Relaxed structures: V3W

In V3W, a fraction x of the V atoms was replaced by Cr. Every composition used one cell of 8 atoms with 6 of these sites, and the atoms and the lattice relaxed.

V2CrW (Imm2), relaxed in r2SCAN (VASP):
{"group": "Imm2", "cell": {"a": 2.998, "b": 4.217, "c": 8.496}, "sites": [["Cr", "2b", 0, 0.5, 0.7494], ["V", "2a", 0, 0, 0.0063], ["V", "2b", 0, 0.5, 0.2502], ["W", "2a", 0, 0, 0.4941]]}

V2CrW (started in Imm2), relaxed in PBEsol (VASP) (doubtful: it relaxed to a cell whose proportions differ from the given one's by over 8%):
{"group": "C2", "cell": {"a": 5.144, "b": 8.423, "c": 2.977, "beta": 125.28}, "sites": [["Cr", "2b", 0, 0.2491, 0.5], ["V", "2a", 0, 0.005, 0], ["V", "2b", 0, 0.7505, 0.5], ["W", "2a", 0, 0.4954, 0]]}

V3Cr3W2 (C2), relaxed in PBEsol (VASP) (doubtful: it relaxed to a cell whose proportions differ from the given one's by over 8%):
{"group": "C2", "cell": {"a": 5.139, "b": 8.337, "c": 5.128, "beta": 109.48}, "sites": [["Cr", "2b", 0, 0.5027, 0.5], ["Cr", "4c", 0.2489, 0.7468, 0.7488], ["V", "2a", 0, 0.0044, 0], ["V", "4c", 0.2486, 0.2532, 0.7483], ["W", "2a", 0, 0.4966, 0], ["W", "2b", 0, 0.9963, 0.5]]}

VCr5W2 (C2), relaxed in PBEsol (VASP) (doubtful: it relaxed to a cell whose proportions differ from the given one's by over 8%):
{"group": "C2", "cell": {"a": 5.077, "b": 8.253, "c": 5.091, "beta": 109.49}, "sites": [["Cr", "2a", 0, 0.4954, 0], ["Cr", "2b", 0, 0.5034, 0.5], ["Cr", "2b", 0, 0.9963, 0.5], ["Cr", "4c", 0.2491, 0.7511, 0.7503], ["V", "2a", 0, 0.0054, 0], ["W", "4c", 0.2497, 0.2487, 0.7487]]}

Cr3W (C2/m), relaxed in r2SCAN (VASP):
{"group": "C2/m", "cell": {"a": 5.089, "b": 8.226, "c": 2.935, "beta": 125.19}, "sites": [["Cr", "2a", 0, 0, 0], ["Cr", "4h", 0, 0.2454, 0.5], ["W", "2b", 0, 0.5, 0]]}

Cr3W (C2/m), relaxed in PBEsol (VASP) (doubtful: it relaxed to a cell whose proportions differ from the given one's by over 8%):
{"group": "C2/m", "cell": {"a": 5.063, "b": 8.198, "c": 2.922, "beta": 125.19}, "sites": [["Cr", "2a", 0, 0, 0], ["Cr", "4h", 0, 0.246, 0.5], ["W", "2b", 0, 0.5, 0]]}
